Relaxed point defects in CuHgInTe3 (Cm)

Each is one defect in a periodic cell, named by the atoms that it adds and removes. Nearby atoms may have rearranged, and its site needn't be the most stable one. Unless it was free, the lattice is the bulk crystal's, which may come from another functional.

One Te vacancy (Cu8Hg8In8Te23, charge +2), relaxed in r2SCAN+rVV10:
47
Lattice="2.7011 8.9029 -5.7111 2.7011 -8.9029 -5.7111 -12.1031 0 -5.72" pbc="T T T"
Cu -6.431 0.004 -16.63
Te -3.204 -2.222 -13.69
Te -3.204 2.225 -13.691
In -5.992 -2.218 -13.498
In -5.992 2.22 -13.498
In 0.722 0.001 -13.36
Te -6.854 -4.433 -11.952
Te -6.865 0 -11.972
Te -6.855 4.434 -11.949
Te 0.527 -2.317 -11.846
Te 0.526 2.318 -11.847
Cu -9.366 0.001 -11.455
Cu -9.347 -4.42 -11.427
Cu -2.012 -2.227 -11.43
Cu -2.013 2.229 -11.431
Cu -9.348 4.423 -11.427
Te -9.939 -6.633 -10.286
Te -2.599 -4.451 -10.316
Te -9.842 -2.198 -10.265
Te -2.53 0.001 -10.285
Te -9.844 2.2 -10.265
Te -2.598 4.453 -10.316
Te -9.938 6.638 -10.288
Hg -5.279 -4.442 -9.569
Hg -5.23 0.001 -9.649
Hg -5.278 4.445 -9.567
Hg 2.214 -2.216 -9.477
Hg 2.214 2.219 -9.477
Te -5.906 -2.192 -7.993
Te -5.904 2.195 -7.994
In -1.351 -4.455 -7.865
Te 1.461 -4.496 -7.922
Te 1.473 0.001 -7.932
In -1.35 4.456 -7.864
Te 1.462 4.5 -7.923
In -1.317 0.001 -7.796
In -8.68 -2.253 -7.74
In -8.679 2.256 -7.741
Te -2.227 -2.233 -6.273
Te -9.555 0.001 -6.272
Te -2.228 2.234 -6.273
Cu -4.744 -2.245 -5.729
Cu -4.744 2.247 -5.729
Te -5.232 0.001 -4.615
Hg -0.392 -2.682 -4.213
Hg -0.393 2.686 -4.212
Hg -7.984 0.002 -3.889

One Te vacancy (Cu8Hg8In8Te23, charge -2), loosely relaxed in r2SCAN+rVV10:
47
Lattice="2.7011 8.9029 -5.7111 2.7011 -8.9029 -5.7111 -12.1031 0 -5.72" pbc="T T T"
Cu -6.597 -0.002 -17.018
Te -3.183 -1.949 -13.773
Te -3.169 1.921 -13.779
In -5.923 2.23 -13.455
In -5.934 -2.237 -13.445
Te 0.499 -2.055 -12.101
Te 0.499 2.102 -12.063
Te -6.911 -4.441 -11.903
Te -6.916 0.004 -11.931
Te -6.897 4.423 -11.896
Cu -2.009 -2.175 -11.502
Cu -2.013 2.202 -11.502
Te -9.957 -6.664 -10.199
Te -2.612 -4.329 -10.176
Te -2.549 0.012 -10.219
Te -2.628 4.357 -10.189
Te -9.954 6.661 -10.198
Hg 2.068 -2.181 -9.75
Hg 2.071 2.195 -9.727
Hg -5.26 -0.012 -9.574
Hg -5.335 -4.655 -9.473
Hg -5.343 4.603 -9.436
Te -6.028 -2.282 -8.024
Te 1.416 -0.001 -7.967
Te -6.024 2.222 -7.962
Te 1.403 -4.349 -7.937
Te 1.415 4.378 -7.943
In -8.839 -2.157 -7.673
In -1.384 0.003 -7.69
In -8.842 2.141 -7.667
In -1.39 4.488 -7.673
In -1.401 -4.451 -7.648
Te -2.248 -2.182 -6.063
Te -2.175 2.219 -6.067
Te -9.471 -0.011 -5.985
Cu -4.661 2.617 -5.897
Cu -4.772 -2.496 -5.847
Cu 2.653 -4.435 -5.68
Cu 2.641 0.002 -5.7
Cu 2.66 4.434 -5.684
Hg -6.384 -0.256 -4.989
Te 2.114 -2.213 -4.493
Te 2.122 2.217 -4.489
Hg -0.542 -2.135 -3.609
Hg -0.525 2.155 -3.572
In -4.116 0.067 -2.999
Te -1.27 0.003 -2.007

One Te vacancy (Cu8Hg8In8Te23, charge +1, atomic moments summing to 0.6 μB), relaxed in r2SCAN+rVV10:
47
Lattice="2.7011 8.9029 -5.7111 2.7011 -8.9029 -5.7111 -12.1031 0 -5.72" pbc="T T T"
Cu -6.48 0.002 -16.651
Te -3.233 -2.234 -13.68
Te -3.233 2.237 -13.68
In -6.023 -2.221 -13.502
In -6.023 2.222 -13.503
Te 0.486 -2.168 -11.964
Te -6.886 0.001 -11.953
Te 0.485 2.173 -11.964
Te -6.868 -4.44 -11.942
Te -6.867 4.442 -11.943
Cu -9.363 -4.433 -11.413
Cu -2.03 -2.227 -11.421
Cu -2.031 2.229 -11.421
Cu -9.363 4.437 -11.414
Te -2.549 -4.466 -10.298
Te -9.891 -2.196 -10.266
Te -2.545 0.001 -10.269
Te -9.889 2.201 -10.266
Te -2.549 4.468 -10.297
Hg -5.241 -4.449 -9.58
Hg 2.069 -2.254 -9.615
Hg -5.246 0.001 -9.607
Hg 2.068 2.255 -9.614
Hg -5.241 4.451 -9.581
Te -5.931 -2.215 -7.981
Te 1.483 0.001 -7.986
Te -5.931 2.217 -7.983
Te 1.432 -4.477 -7.907
Te 1.431 4.479 -7.908
In -1.391 -4.509 -7.784
In -1.294 0.002 -7.793
In -1.391 4.513 -7.784
In -8.717 -2.23 -7.738
In -8.717 2.231 -7.738
Te -2.243 -2.221 -6.276
Te -2.244 2.224 -6.276
Te -9.549 0.001 -6.202
Cu 2.696 0.002 -5.757
Cu -4.757 -2.194 -5.715
Cu -4.758 2.195 -5.716
Te 2.099 -6.638 -4.554
Te 2.1 6.642 -4.553
Te -5.196 0.001 -4.513
Hg -0.453 -2.668 -4.177
Hg -0.452 2.67 -4.177
Hg -7.881 0.001 -3.807
In -3.637 0.002 -2.083

One In vacancy (Cu8Hg8In7Te24, charge -3), relaxed in r2SCAN+rVV10:
47
Lattice="2.7011 8.9029 -5.7111 2.7011 -8.9029 -5.7111 -12.1031 0 -5.72" pbc="T T T"
Te -3.205 -2.153 -13.677
Te -3.205 2.149 -13.681
In -6.002 -2.237 -13.542
In -6.002 2.236 -13.541
Te -6.881 -0.001 -11.954
Te -6.884 -4.45 -11.931
Te -6.885 4.449 -11.931
Cu -1.866 -2.247 -11.437
Cu -1.868 2.247 -11.443
Te -2.493 -4.459 -10.26
Te -2.502 0 -10.269
Te -2.494 4.456 -10.262
Hg 1.956 -2.288 -9.752
Hg 1.954 2.285 -9.752
Hg -5.209 -0.002 -9.577
Hg -5.193 -4.487 -9.539
Hg -5.194 4.483 -9.539
Te 1.46 -4.466 -8
Te 1.491 -0.001 -8.014
Te 1.459 4.464 -8
Te -5.909 -2.222 -7.917
Te -5.908 2.218 -7.917
In -8.72 -2.21 -7.774
In -8.719 2.208 -7.774
In -1.35 -4.556 -7.697
In -1.301 0 -7.746
In -1.351 4.554 -7.698
Te -2.126 -6.9 -6.421
Te -2.125 6.898 -6.421
Te -2.141 -2.247 -6.217
Te -9.652 -0.001 -6.228
Te -2.141 2.246 -6.215
Cu 2.662 -4.479 -5.733
Cu 2.675 -0.002 -5.73
Cu 2.662 4.478 -5.733
Cu -4.677 -2.117 -5.638
Cu -4.678 2.116 -5.638
Te 2.085 -6.699 -4.56
Te 2.142 -2.237 -4.552
Te 2.144 2.234 -4.552
Te 2.085 6.697 -4.561
Te -4.972 -0.001 -4.245
Hg -7.674 -0.006 -4.094
Hg -0.542 -2.018 -3.728
Hg -0.539 2.016 -3.727
Te -1.629 -0.001 -2.226
Cu -0.121 0 -0.158

One In vacancy (Cu8Hg8In7Te24, charge -2, atomic moments summing to 0.7 μB), relaxed in r2SCAN+rVV10:
47
Lattice="2.7011 8.9029 -5.7111 2.7011 -8.9029 -5.7111 -12.1031 0 -5.72" pbc="T T T"
Te -3.205 -2.148 -13.701
Te -3.206 2.147 -13.702
In -6.009 -2.231 -13.545
In -6.009 2.229 -13.545
Te -6.88 -4.439 -11.927
Te -6.883 -0.001 -11.948
Te -6.88 4.437 -11.927
Cu -1.898 -2.224 -11.461
Cu -1.898 2.222 -11.462
Te -2.501 -0.001 -10.264
Te -2.493 -4.41 -10.249
Te -2.494 4.408 -10.25
Hg 1.985 -2.251 -9.774
Hg 1.985 2.25 -9.773
Hg -5.213 -0.001 -9.587
Hg -5.206 -4.488 -9.543
Hg -5.207 4.485 -9.542
Te 1.467 -4.434 -8.013
Te 1.485 -0.001 -8.013
Te 1.467 4.433 -8.012
Te -5.9 -2.213 -7.898
Te -5.899 2.211 -7.897
In -8.718 -2.221 -7.771
In -8.718 2.219 -7.771
In -1.335 -4.543 -7.682
In -1.305 -0.001 -7.736
In -1.336 4.54 -7.682
Te -2.153 -6.894 -6.443
Te -2.153 6.893 -6.444
Te -2.137 -2.24 -6.182
Te -9.649 -0.001 -6.236
Te -2.135 2.237 -6.181
Cu 2.667 -4.469 -5.74
Cu 2.677 -0.001 -5.729
Cu 2.667 4.467 -5.74
Cu -4.685 -2.189 -5.608
Cu -4.684 2.187 -5.607
Te 2.097 -6.694 -4.574
Te 2.098 6.692 -4.574
Te 2.149 -2.236 -4.546
Te 2.149 2.234 -4.546
Te -4.988 -0.001 -4.329
Hg -7.717 -0.001 -4.118
Hg -0.519 -2.027 -3.686
Hg -0.518 2.024 -3.684
Te -1.625 -0.002 -2.211
Cu -0.117 -0.001 -0.147

One interstitial Te atom (Cu8Hg8In8Te25, charge -2), loosely relaxed in r2SCAN+rVV10:
49
Lattice="2.7011 8.9029 -5.7111 2.7011 -8.9029 -5.7111 -12.1031 0 -5.72" pbc="T T T"
Te -3.251 -2.315 -13.672
In -5.728 2.817 -13.576
In -6.035 -2.017 -13.472
Te -6.907 0.34 -12.172
Te -6.903 -4.342 -12.039
Te 0.512 -2.213 -11.972
Cu -1.816 2.485 -11.699
Te -7.323 4.477 -11.713
Cu -2.007 -2.082 -11.453
Cu -9.407 -8.742 -11.317
Te -2.36 0.291 -10.568
Te -2.45 -4.341 -10.279
Te -9.773 -2.084 -10.322
Te -2.593 4.535 -10.344
Te -9.931 -6.505 -10.216
Hg -5.212 -0.01 -10.018
Hg -5.142 -4.707 -9.826
Hg -5.347 4.361 -9.663
Hg 2.036 -1.962 -9.54
Hg 2.203 2.212 -9.403
Te -5.697 -6.995 -8.182
Te 1.518 -4.348 -8.057
Te -5.908 2.155 -7.981
Te -4.342 -1.602 -7.948
Te 1.134 0.089 -7.915
In -1.352 4.474 -7.869
In -1.91 -0.125 -7.825
In -8.672 2.305 -7.796
Te 1.45 4.44 -7.763
In -1.341 -8.823 -7.674
In -1.26 -4.296 -7.742
Te -6.815 -3.668 -7.74
In -9.103 -2.2 -7.618
Te -2.17 2.272 -6.257
Te -1.992 -6.52 -6.184
Te -9.591 0.13 -6.149
Cu 2.691 0.118 -5.868
Cu 2.672 -4.346 -5.774
Te -1.745 -2.319 -5.8
Cu -4.669 2.34 -5.738
Cu -4.265 -2.179 -5.41
Cu 2.334 4.48 -5.369
Te -5.045 0.065 -4.531
Te 2.039 6.841 -4.478
Te 2.012 2.152 -4.449
Hg -7.719 -0.352 -4.014
Hg -0.702 2.194 -3.826
Hg -0.201 -2.289 -3.467
Te -1.229 0.028 -2.128

One interstitial Te atom (Cu8Hg8In8Te25, charge -1, atomic moments summing to 0.6 μB), loosely relaxed in r2SCAN+rVV10:
49
Lattice="2.7011 8.9029 -5.7111 2.7011 -8.9029 -5.7111 -12.1031 0 -5.72" pbc="T T T"
Te -3.017 1.955 -13.78
Te -3.247 -2.313 -13.645
In -5.761 2.756 -13.564
In -6.028 -2.04 -13.47
Te -6.939 0.323 -12.203
Te -6.904 -4.337 -12.005
Te 0.521 -2.212 -11.954
Te -7.23 4.504 -11.752
Cu -1.848 2.467 -11.572
Cu -1.987 -2.089 -11.432
Cu -9.406 -8.752 -11.321
Te -2.42 0.245 -10.485
Te -2.431 -4.372 -10.302
Te -9.804 -2.089 -10.302
Te -2.571 4.559 -10.28
Te -9.931 -6.511 -10.226
Hg -5.317 0.083 -10.014
Hg -5.125 -4.765 -9.832
Hg 2.089 -2.026 -9.564
Hg -5.315 4.373 -9.639
Hg 2.201 2.245 -9.425
Te -4.465 -1.682 -8.108
Te 1.523 -4.358 -8.033
Te -5.91 2.172 -7.979
Te 1.227 0.063 -7.937
In -1.258 -4.374 -7.763
In -1.709 -0.147 -7.805
In -8.68 2.329 -7.793
In -1.349 4.446 -7.8
Te 1.453 4.465 -7.813
Te -6.748 -3.548 -7.678
In -9.062 -2.121 -7.624
Te -2.029 -6.575 -6.18
Te -2.154 2.214 -6.24
Te -9.593 0.172 -6.132
Te -1.854 -2.328 -5.888
Cu 2.671 -4.342 -5.752
Cu 2.678 0.11 -5.827
Cu -4.648 2.312 -5.746
Cu -4.394 -2.128 -5.523
Cu 2.405 4.485 -5.451
Te -5.117 0.079 -4.54
Te 2.048 2.189 -4.473
Te 2.089 6.816 -4.497
Hg -7.786 -0.301 -3.948
Hg -0.654 2.215 -3.826
Hg -0.28 -2.233 -3.56
Te -1.22 0.044 -2.138
In -4.028 0.048 -1.996

One interstitial In atom (Cu8Hg8In9Te24, charge +3), relaxed in r2SCAN+rVV10:
49
Lattice="2.7011 8.9029 -5.7111 2.7011 -8.9029 -5.7111 -12.1031 0 -5.72" pbc="T T T"
Cu -6.739 0.029 -16.979
Te -3.255 -2.179 -13.661
In -6.04 -2.316 -13.488
In -5.643 2.227 -13.462
Te -6.935 -4.49 -11.898
Te 0.479 -2.22 -11.92
Te -6.731 0.021 -11.934
Te -6.727 4.434 -11.933
Cu -9.347 0.093 -11.542
Cu -9.342 4.359 -11.536
Cu -2.036 -2.191 -11.432
Cu -2.017 2.227 -11.388
Cu -9.439 -4.478 -11.267
Te -2.511 -4.422 -10.312
Te -9.867 -2.14 -10.319
Te -2.536 0.009 -10.267
Te -2.541 4.443 -10.269
Te -9.869 6.594 -10.317
Te -10.038 -6.677 -10.055
Hg 1.758 2.23 -9.864
Hg -5.195 -4.369 -9.662
Hg 2.241 -2.479 -9.718
Hg -5.183 -0.026 -9.437
Hg -5.186 4.483 -9.431
Te 1.429 -0.103 -8.101
Te 1.43 4.559 -8.096
Te -5.662 -6.675 -8.046
Te -5.956 -2.266 -7.953
Te 1.504 -4.453 -7.852
Te -5.909 2.226 -7.938
In -1.291 -4.354 -7.838
In -8.741 -2.131 -7.777
In -1.394 0.004 -7.741
In -8.668 2.227 -7.71
In -1.395 4.452 -7.744
In 3.257 2.227 -7.3
Te -2.272 -6.674 -6.479
Te -2.223 -2.23 -6.209
Te -9.636 0.042 -6.187
Te -2.206 2.229 -6.208
Cu -4.738 -2.261 -5.723
Cu -4.715 2.226 -5.689
Te -5.209 -0.03 -4.601
Te 2.042 2.226 -4.436
Hg -0.46 -1.972 -4.008
Hg -7.894 -0.078 -3.952
Hg -0.748 2.228 -3.809
In -3.991 -0.094 -2.125
Te -1.195 0.004 -2.143

One interstitial In atom (Cu8Hg8In9Te24, charge +1), relaxed in r2SCAN+rVV10:
49
Lattice="2.7011 8.9029 -5.7111 2.7011 -8.9029 -5.7111 -12.1031 0 -5.72" pbc="T T T"
Te -3.284 -2.06 -13.593
In -6.066 2.223 -13.556
In -6.095 -2.252 -13.534
Te -6.924 -4.458 -11.973
Te -6.941 -0.078 -11.964
Te 0.526 2.222 -11.972
Te -6.939 4.527 -11.965
Te 0.551 -2.223 -11.94
Cu -1.976 2.227 -11.475
Cu -1.944 -2.257 -11.424
In -4.6 2.223 -10.884
Te -2.496 -4.447 -10.276
Te -9.929 2.223 -10.283
Te -2.476 -0.079 -10.212
Te -2.48 4.527 -10.211
Hg -5.202 -4.425 -9.727
Hg 2.157 -2.222 -9.57
Hg 2.142 2.225 -9.627
Hg -5.291 -0.281 -9.463
Hg -5.294 4.721 -9.454
Te -5.883 -6.679 -8.126
Te 1.482 -4.459 -7.99
Te 1.496 0.022 -7.99
Te 1.497 4.428 -7.992
Te -5.986 -2.391 -7.88
Te -5.93 2.219 -7.897
In -1.296 -4.444 -7.782
In -8.797 -2.201 -7.823
In -8.729 2.223 -7.784
In -1.267 0.009 -7.713
In -1.266 4.437 -7.712
Te -9.63 0.002 -6.261
Te -2.152 -2.231 -6.233
Te -2.164 2.222 -6.206
Cu 2.665 -4.451 -5.736
Cu -4.645 -2.197 -5.711
Cu 2.659 -0.001 -5.723
Cu -4.669 2.224 -5.68
Cu 2.661 4.447 -5.724
Te 2.132 -6.678 -4.61
Te 2.136 -2.229 -4.6
Te -5.194 -0.008 -4.561
Te 2.137 6.675 -4.6
Hg -7.901 -0.03 -4.021
Hg -0.546 -2.231 -3.863
Hg -0.511 2.224 -3.878
Te -1.219 0.004 -2.279
In -3.995 -0.013 -2.068
Cu -0.039 -0.004 -0.024

Te in place of one Cu atom (Cu7Hg8In8Te25, charge +3), relaxed in r2SCAN+rVV10:
48
Lattice="2.7011 8.9029 -5.7111 2.7011 -8.9029 -5.7111 -12.1031 0 -5.72" pbc="T T T"
Hg -2.422 -0.004 -15.075
Te -3.196 -2.276 -13.675
Te -3.195 2.272 -13.677
In -5.948 -2.219 -13.42
In -5.948 2.21 -13.422
Te 0.455 -2.257 -11.963
Te -6.869 -0.004 -11.954
Te 0.456 2.253 -11.966
Te -6.836 -4.439 -11.919
Te -6.833 4.43 -11.92
Cu -9.338 -4.304 -11.503
Cu -9.37 -0.002 -11.472
Cu -9.335 4.3 -11.504
Cu -2.044 -2.231 -11.404
Te 5.354 0.009 -11.372
Cu -2.043 2.226 -11.405
Te -2.518 -4.466 -10.291
Te -9.926 -2.17 -10.275
Te -2.534 -0.003 -10.283
Te -9.928 2.167 -10.276
Te -2.519 4.461 -10.293
Hg -5.18 -4.432 -9.585
Hg 1.934 -2.214 -9.597
Hg -5.218 -0.002 -9.613
Hg 1.914 2.207 -9.59
Hg -5.18 4.427 -9.584
Te -5.872 -2.218 -7.994
Te 1.481 -0.005 -7.959
Te -5.873 2.214 -7.993
Te 1.45 -4.445 -7.949
Te 1.449 4.445 -7.949
In -1.35 -4.439 -7.793
In -8.637 -2.351 -7.836
In -1.327 -0.003 -7.791
In -8.636 2.35 -7.84
In -1.352 4.437 -7.794
Te -9.145 0.001 -6.275
Te -2.209 -2.216 -6.246
Te -2.207 2.213 -6.247
Cu -4.717 -2.224 -5.728
Cu -4.715 2.22 -5.728
Te -5.208 -0.002 -4.588
Te 2.007 -6.302 -4.399
Te 2.021 6.301 -4.404
Hg -0.514 -2.436 -4.003
Hg -0.516 2.431 -3.998
Te -1.353 -0.003 -2.522
In -4.164 -0.002 -2.027

Te in place of one Cu atom (Cu7Hg8In8Te25, charge +1), loosely relaxed in r2SCAN+rVV10:
48
Lattice="2.7011 8.9029 -5.7111 2.7011 -8.9029 -5.7111 -12.1031 0 -5.72" pbc="T T T"
Te -3.16 -2.154 -13.722
Te -3.159 2.151 -13.724
In -5.902 -2.261 -13.384
In -5.901 2.26 -13.383
Te 0.49 -2.206 -11.97
Te -6.821 -0.001 -11.953
Te 0.49 2.201 -11.971
Te -6.773 -4.527 -11.929
Te -6.775 4.524 -11.926
Cu -9.27 -4.403 -11.483
Cu -9.335 -0.002 -11.474
Cu -9.274 4.4 -11.485
Cu -2.021 -2.208 -11.439
Cu -2.021 2.204 -11.44
Te 4.448 -0.001 -11.134
Te -2.507 -4.451 -10.313
Te -9.806 -2.213 -10.309
Te -2.509 -0.001 -10.262
Te -9.806 2.21 -10.31
Te -2.506 4.446 -10.312
Hg -5.184 -4.502 -9.558
Hg -5.202 -0.001 -9.589
Hg -5.183 4.5 -9.555
Hg 1.831 -2.317 -9.503
Hg 1.83 2.308 -9.504
Te -5.801 -2.243 -7.987
Te 1.478 -0.004 -7.956
Te -5.8 2.241 -7.986
Te 1.431 -4.567 -7.893
Te 1.433 4.562 -7.898
In -1.361 -4.487 -7.801
In -8.571 -2.194 -7.809
In -1.314 -0.001 -7.765
In -8.57 2.189 -7.811
In -1.358 4.482 -7.8
Te -9.58 -0.002 -6.405
Te -2.158 -2.247 -6.249
Te -2.155 2.244 -6.246
Cu -4.663 -2.221 -5.703
Cu -4.661 2.216 -5.704
Te -5.245 -0.002 -4.592
Te 1.947 -6.244 -4.242
Te 1.948 6.242 -4.244
Hg -7.982 -0.002 -4.101
Hg -0.388 -2.427 -4.047
Hg -0.387 2.42 -4.041
Te -1.255 -0.004 -2.656
In -4.015 -0.003 -2.109

Te in place of one Cu atom (Cu7Hg8In8Te25, charge +2, atomic moments summing to 0.7 μB), relaxed in r2SCAN+rVV10:
48
Lattice="2.7011 8.9029 -5.7111 2.7011 -8.9029 -5.7111 -12.1031 0 -5.72" pbc="T T T"
Te -3.106 -2.174 -13.718
Te -3.107 2.171 -13.719
In -5.846 -2.238 -13.385
In -5.846 2.234 -13.385
Te 0.525 -2.212 -11.972
Te -6.81 -0.002 -11.958
Te 0.526 2.208 -11.971
Te -6.772 -4.481 -11.932
Te -6.772 4.476 -11.932
Cu -9.271 -4.345 -11.509
Cu -9.325 -0.001 -11.489
Cu -9.271 4.343 -11.509
Cu -1.979 -2.206 -11.427
Cu -1.979 2.201 -11.428
Te 4.271 -0.001 -11.131
Te -2.507 -4.439 -10.306
Te -9.827 -2.19 -10.279
Te -2.508 -0.002 -10.269
Te -9.827 2.187 -10.28
Te -2.509 4.434 -10.306
Te -10.046 -6.252 -10.036
Te -10.045 6.25 -10.037
Hg -5.194 -0.001 -9.572
Hg -5.183 -4.457 -9.548
Hg 1.913 -2.308 -9.526
Hg 1.913 2.304 -9.523
Hg -5.185 4.453 -9.546
Te -5.861 -2.227 -7.976
Te 1.496 -0.003 -7.969
Te -5.863 2.222 -7.974
Te 1.442 -4.539 -7.918
Te 1.441 4.537 -7.918
In -1.358 -4.463 -7.798
In -8.632 -2.179 -7.75
In -1.307 -0.002 -7.779
In -8.634 2.174 -7.751
In -1.359 4.46 -7.798
Te -9.694 -0.003 -6.315
Te -2.186 -2.228 -6.247
Te -2.185 2.224 -6.247
Cu -4.694 -2.237 -5.712
Cu -4.693 2.231 -5.712
Te -5.267 -0.003 -4.629
Hg -0.417 -2.446 -4.069
Hg -7.992 -0.001 -4.079
Hg -0.417 2.44 -4.067
Te -1.245 -0.003 -2.566
In -4.07 -0.002 -2.148

Te in place of one In atom (Cu8Hg8In7Te25, charge +1), loosely relaxed in r2SCAN+rVV10:
48
Lattice="2.7011 8.9029 -5.7111 2.7011 -8.9029 -5.7111 -12.1031 0 -5.72" pbc="T T T"
Te -3.23 -2.235 -13.689
Te -3.23 2.224 -13.69
In -6.025 -2.213 -13.497
In -6.024 2.206 -13.498
Te -6.869 -4.451 -11.968
Te -6.869 4.444 -11.969
Te -6.89 -0.003 -11.942
Te 0.433 -2.418 -11.814
Te 0.436 2.413 -11.814
Cu -9.371 -4.462 -11.405
Cu -2.07 -2.244 -11.417
Cu -2.069 2.244 -11.42
Cu -9.37 4.459 -11.407
Te -9.938 -6.684 -10.284
Te -2.559 -4.459 -10.256
Te -9.916 -2.226 -10.286
Te -2.542 -0.001 -10.276
Te -9.916 2.223 -10.287
Te -2.557 4.456 -10.257
Te -9.936 6.681 -10.285
Hg -5.276 -4.461 -9.606
Hg 2.188 -2.239 -9.561
Hg -5.244 -0.002 -9.614
Hg 2.186 2.228 -9.556
Hg -5.274 4.453 -9.611
Te -5.91 -2.218 -7.976
Te 1.492 -0.006 -7.969
Te -5.908 2.214 -7.975
Te 1.487 -4.454 -7.927
Te 1.488 4.449 -7.929
In -1.305 -4.417 -7.782
In -8.706 -2.224 -7.786
In -1.296 -0.001 -7.796
In -8.704 2.22 -7.788
In -1.304 4.412 -7.78
Te -2.172 -2.204 -6.241
Te -9.588 -0.002 -6.235
Te -2.17 2.2 -6.238
Cu -4.694 -2.258 -5.736
Cu 2.696 -0.002 -5.716
Cu -4.692 2.258 -5.735
Te -5.235 0 -4.689
Hg -0.511 -2.333 -3.932
Hg -7.958 -0.007 -3.868
Hg -0.509 2.326 -3.928
Te -1.084 -0.004 -2.353
Te -3.991 -0.002 -2.056
Cu -0.016 0 -0.029

Cu in place of one Te atom (Cu9Hg8In8Te23, charge +1), relaxed in r2SCAN+rVV10:
48
Lattice="2.7011 8.9029 -5.7111 2.7011 -8.9029 -5.7111 -12.1031 0 -5.72" pbc="T T T"
Hg -3.275 0 -15.17
Te -3.2 -2.307 -13.636
Te -3.2 2.307 -13.636
In -6.04 -2.263 -13.464
In -6.04 2.262 -13.465
Te -6.911 -4.446 -11.879
Te -6.875 0 -11.933
Te -6.911 4.446 -11.879
Cu -1.886 -2.195 -11.428
Cu -9.402 0 -11.403
Cu -1.886 2.195 -11.428
Cu 5.327 0 -11.342
Te -9.945 -6.648 -10.256
Te -2.529 0 -10.278
Te -9.944 6.648 -10.256
Te -2.47 -4.381 -10.209
Te -9.928 -2.218 -10.218
Te -9.929 2.217 -10.218
Te -2.469 4.382 -10.208
Hg 2.111 -2.157 -9.741
Hg 2.11 2.157 -9.74
Hg -5.189 -4.392 -9.609
Hg -5.228 0 -9.605
Hg -5.189 4.392 -9.608
Te 1.461 -4.343 -7.983
Te 1.533 0 -7.975
Te 1.46 4.343 -7.982
Te -5.872 -2.174 -7.868
Te -5.872 2.174 -7.867
In -1.247 0 -7.827
In -1.328 -4.471 -7.668
In -8.671 -2.272 -7.736
In -8.671 2.272 -7.737
In -1.328 4.471 -7.668
Te -2.143 -6.85 -6.434
Te -2.143 6.85 -6.434
Te -9.66 0 -6.326
Te -2.041 -2.117 -6.065
Te -2.041 2.118 -6.066
Cu 2.649 -4.42 -5.717
Cu -4.531 -2.398 -5.739
Cu -4.531 2.399 -5.74
Cu 2.649 4.42 -5.717
Cu -3.756 0 -5.454
Hg -0.44 -2.149 -3.543
Hg -0.44 2.149 -3.543
In -4.229 0 -2.912
Te -1.414 0 -2.103

Cu in place of one Te atom (Cu9Hg8In8Te23, charge +3), relaxed in r2SCAN+rVV10:
48
Lattice="2.7011 8.9029 -5.7111 2.7011 -8.9029 -5.7111 -12.1031 0 -5.72" pbc="T T T"
Cu -6.506 -0.011 -16.652
Te -3.271 -2.23 -13.682
Te -3.271 2.229 -13.684
In -6.057 -2.196 -13.483
In -6.058 2.195 -13.488
In 0.709 0.002 -13.354
Te -6.876 -4.405 -11.908
Te -6.948 0.001 -11.936
Te -6.88 4.403 -11.91
Te 0.487 -2.306 -11.843
Te 0.486 2.309 -11.842
Cu -9.358 -4.545 -11.498
Cu -9.364 4.526 -11.493
Cu -2.045 -2.217 -11.442
Cu -2.046 2.224 -11.442
Te -2.626 -4.437 -10.313
Te -2.572 0.003 -10.293
Te -2.629 4.444 -10.318
Te -9.911 -2.293 -10.25
Te -9.914 2.279 -10.243
Hg -5.262 0.001 -9.659
Hg -5.281 -4.448 -9.531
Hg 2.14 -2.192 -9.47
Hg 2.14 2.199 -9.47
Hg -5.284 4.445 -9.532
Cu -9.826 -0.017 -8.93
Te -5.909 -2.186 -7.978
Te -5.909 2.185 -7.975
Te 1.392 -4.476 -7.925
Te 1.422 0.002 -7.89
Te 1.391 4.478 -7.923
In -1.419 -4.454 -7.842
In -1.365 0.001 -7.807
In -1.421 4.458 -7.847
In -8.655 -2.344 -7.706
In -8.657 2.339 -7.703
Te -2.284 -2.216 -6.273
Te -9.631 -0.002 -6.316
Te -2.285 2.22 -6.278
Cu -4.784 -2.243 -5.698
Cu 2.642 -0.006 -5.661
Cu -4.783 2.251 -5.695
Te -5.277 0.003 -4.604
Te 2.094 -6.66 -4.548
Te 2.094 6.643 -4.542
Hg -0.505 -2.696 -4.203
Hg -0.508 2.7 -4.207
Hg -7.973 -0.002 -3.802

Cu in place of one Te atom (Cu9Hg8In8Te23, charge -1), relaxed in r2SCAN+rVV10:
48
Lattice="2.7011 8.9029 -5.7111 2.7011 -8.9029 -5.7111 -12.1031 0 -5.72" pbc="T T T"
Cu -6.525 0 -16.903
Te -3.172 -1.923 -13.77
Te -3.171 1.921 -13.77
In -5.914 -2.232 -13.415
In -5.914 2.231 -13.415
Te 0.484 -2.108 -12.019
Te 0.484 2.108 -12.019
Te -6.913 -4.439 -11.905
Te -6.921 0 -11.91
Te -6.913 4.439 -11.905
Cu -2.051 -2.214 -11.488
Cu -2.051 2.215 -11.488
Te -9.91 -6.642 -10.177
Te -2.613 -4.43 -10.236
Te -2.575 0.001 -10.229
Te -2.614 4.429 -10.235
Te -9.91 6.643 -10.178
Hg 2.136 -2.199 -9.702
Hg 2.136 2.199 -9.701
Hg -5.328 -4.684 -9.496
Hg -5.281 0 -9.543
Hg -5.329 4.684 -9.496
Te -6.006 -2.303 -8.033
Te 1.474 -0.001 -7.966
Te -6.006 2.304 -8.034
Te 1.363 -4.351 -7.925
Te 1.363 4.351 -7.925
In -1.314 0 -7.761
In -1.451 -4.469 -7.693
In -8.815 -2.183 -7.709
In -8.815 2.183 -7.708
In -1.451 4.469 -7.693
Te -2.246 -2.099 -6.039
Te -9.387 0 -6.006
Te -2.245 2.099 -6.039
Cu -4.805 -2.292 -5.787
Cu -4.805 2.291 -5.788
Cu 2.652 -4.427 -5.701
Cu 2.642 0 -5.674
Cu 2.652 4.428 -5.701
Hg -6.436 0 -5.218
Cu -3.849 0 -5.145
Te 2.101 -2.222 -4.502
Te 2.1 2.223 -4.502
Hg -0.551 -2.174 -3.597
Hg -0.551 2.174 -3.596
In -3.943 0 -2.589
Te -1.099 0 -1.941
